Relaxed structures: Fd-3m YPt2(100) on P-42m AgIn5Se8(001)

5 cells of YPt2(100) on 4 of AgIn5Se8(001), with [031] along [010]; the film is strained by −3.7% and −3.7% in the plane and +4.3% along its normal. The learned potential PET-MAD placed the film on the substrate, for up to three pairs of terminations. DFT then relaxed up to 6 Å on each side of the interface, with the rest of the substrate held and the rest of the film rigid, and the same atoms of each slab alone.

The strained slab of Fd-3m YPt2(100) alone (70 Pt and 35 Y atoms), relaxed in r2SCAN+rVV10:
105
Lattice="0 11.6184 0 -11.6184 0 0 0 0 26.88" pbc="T T F"
Pt -0.442 1.574 6.922
Pt -7.413 3.898 6.922
Pt -2.765 6.221 6.922
Pt -9.736 8.546 6.922
Pt -5.089 10.869 6.922
Pt -2.733 0.447 6.994
Pt -9.704 2.77 6.994
Pt -5.057 5.094 6.994
Pt -0.41 7.418 6.994
Pt -7.381 9.741 6.994
Y -7.418 1.008 7.491
Y -2.771 3.331 7.491
Y -9.741 5.655 7.491
Y -5.094 7.979 7.491
Y -0.447 10.302 7.491
Pt -10.363 1.021 8.893
Pt -4.576 0.997 8.855
Pt -11.547 3.321 8.855
Pt -5.715 3.344 8.893
Pt -6.899 5.644 8.855
Pt -1.068 5.668 8.893
Pt -8.039 7.992 8.893
Pt -2.252 7.968 8.855
Pt -9.223 10.292 8.855
Pt -3.391 10.316 8.893
Y -1.584 1.028 9.692
Y -8.555 3.351 9.692
Y -3.908 5.675 9.692
Y -10.879 7.999 9.692
Y -6.232 10.322 9.692
Pt -8.375 0.519 10.602
Pt -3.728 2.843 10.602
Pt -10.699 5.167 10.602
Pt -6.052 7.49 10.602
Pt -1.404 9.813 10.602
Pt -6.057 1.704 10.999
Pt -1.409 4.028 10.999
Pt -8.38 6.351 10.999
Pt -3.733 8.675 10.999
Pt -10.704 10.999 10.999
Y -10.872 2.197 11.785
Y -6.224 4.52 11.785
Y -1.577 6.844 11.785
Y -8.548 9.168 11.785
Y -3.901 11.491 11.785
Pt -8.016 2.183 12.784
Pt -2.207 2.183 12.784
Pt -9.178 4.506 12.784
Pt -3.369 4.506 12.784
Pt -10.34 6.83 12.784
Pt -4.531 6.83 12.784
Pt -11.502 9.154 12.784
Pt -5.693 9.154 12.784
Pt -6.854 11.477 12.784
Pt -1.045 11.477 12.784
Y -5.112 2.183 13.779
Y -0.464 4.506 13.779
Y -7.435 6.83 13.779
Y -2.788 9.154 13.779
Y -9.759 11.477 13.779
Pt -2.956 0.312 14.611
Pt -9.927 2.636 14.611
Pt -5.279 4.96 14.611
Pt -0.632 7.283 14.611
Pt -7.603 9.607 14.611
Pt -0.642 1.508 14.922
Pt -7.614 3.832 14.922
Pt -2.966 6.155 14.922
Pt -9.937 8.479 14.922
Pt -5.29 10.803 14.922
Y -7.496 1.146 15.808
Y -2.848 3.47 15.808
Y -9.819 5.793 15.808
Y -5.172 8.117 15.808
Y -0.525 10.441 15.808
Pt -4.617 1.287 16.462
Pt -11.588 3.611 16.462
Pt -6.94 5.934 16.462
Pt -2.293 8.258 16.462
Pt -9.264 10.582 16.462
Pt -10.575 1.117 17.092
Pt -5.928 3.44 17.092
Pt -1.281 5.764 17.092
Pt -8.252 8.088 17.092
Pt -3.604 10.411 17.092
Y -2.058 1.037 17.856
Y -9.029 3.361 17.856
Y -4.382 5.684 17.856
Y -11.353 8.008 17.856
Y -6.706 10.332 17.856
Pt -8.023 1.037 18.772
Pt -3.376 3.361 18.772
Pt -10.347 5.685 18.772
Pt -5.7 8.008 18.772
Pt -1.052 10.332 18.772
Pt -5.085 0.629 19.011
Pt -0.437 2.952 19.011
Pt -7.408 5.276 19.011
Pt -2.761 7.6 19.011
Pt -9.732 9.923 19.011
Y -10.839 0.676 19.912
Y -6.192 2.999 19.912
Y -1.544 5.323 19.912
Y -8.515 7.647 19.912
Y -3.868 9.97 19.912
